Relaxed structures: In0.6875Ga0.3125As/In0.1875Al0.8125As0.625Sb0.375 on InP(001)

Each layer is strained to the substrate's lattice, and an alloy is one quasirandom cell.

A superlattice of the two layers (Al19As41Ga6In23Sb7), relaxed in r2SCAN:
96
Lattice="8.3226 0 0 0 8.3226 0 0 0 35.9238" pbc="T T T"
Ga 4.165 -0.001 0.603
In 4.164 4.169 0.622
In -0.001 4.242 0.708
In 0 8.263 0.713
As 6.106 0.004 2.135
As 2.218 8.316 2.14
As 2.107 4.178 2.217
As 6.218 4.165 2.212
In 6.176 6.254 3.739
In 2.124 2.077 3.756
In 6.198 2.076 3.762
In 2.15 6.254 3.776
As 8.305 6.258 5.24
As 0 2.07 5.285
As 4.159 2.186 5.415
As 4.185 6.148 5.411
In 8.295 4.186 6.844
In 8.292 8.304 6.843
Ga 4.177 4.178 6.878
In 4.18 8.319 6.857
As 2.176 4.257 8.311
As 6.136 4.159 8.399
As 2.074 8.229 8.364
As 6.236 0.005 8.454
In 2.111 2.083 9.791
Ga 6.194 2.076 9.804
Ga 2.116 6.245 9.779
Ga 6.204 6.247 9.789
As 0.002 6.229 11.089
As 8.218 2.088 11.174
As 4.159 6.335 11.219
As 4.248 1.981 11.31
In 4.175 4.182 12.728
In 8.301 4.18 12.703
In 8.304 8.299 12.707
Ga 4.179 8.297 12.751
As 2.067 4.152 14.248
As 2.162 8.32 14.201
As 6.158 8.298 14.234
As 6.249 4.172 14.282
In 2.093 2.077 15.822
In 6.227 2.076 15.817
In 2.074 6.234 15.807
In 6.246 6.234 15.842
As 4.165 2.152 17.419
As 8.316 2.153 17.403
As 4.154 6.138 17.382
As 0.003 6.164 17.424
Al 4.164 4.167 18.824
In 8.308 0.005 18.907
Al 8.313 4.151 18.851
In 4.17 8.283 18.861
As 2.104 4.166 20.208
As 6.21 4.167 20.252
As 2.098 8.301 20.431
As 6.218 8.301 20.482
Al 2.176 2.12 21.627
Al 6.123 2.123 21.698
Al 2.099 6.184 21.686
Al 6.218 6.181 21.755
As 0.034 6.125 23.041
As 4.112 2.092 23.145
Sb 0.022 2.168 23.113
As 4.12 6.22 23.127
Al 4.064 4.167 24.52
Al 4.066 8.309 24.522
Al 0.121 4.286 24.637
In 0.09 8.193 24.649
Sb 6.219 4.208 26.042
As 2.132 4.203 26.055
As 2.225 8.285 26.169
Sb 6.116 8.28 26.183
Al 2.115 2.118 27.434
Al 6.248 2.133 27.628
Al 2.207 6.201 27.553
Al 6.106 6.184 27.755
Sb 0.071 2.19 29.115
Sb 4.123 2.195 29.131
As 4.1 6.112 29.129
Sb 0.045 6.153 29.109
Al 4.134 4.272 30.741
In 4.135 8.22 30.664
In 0.026 0.007 30.794
Al 0.031 4.181 30.847
As 2.134 4.21 32.217
As 6.195 4.21 32.16
As 2.129 8.297 32.326
As 6.197 8.298 32.272
Al 6.103 2.099 33.522
Al 2.222 2.098 33.555
Al 6.225 6.246 33.639
Al 2.101 6.245 33.675
Sb 8.317 2.099 34.928
As 4.17 2.009 35.042
As 8.316 6.244 34.968
As 4.171 6.326 35.045
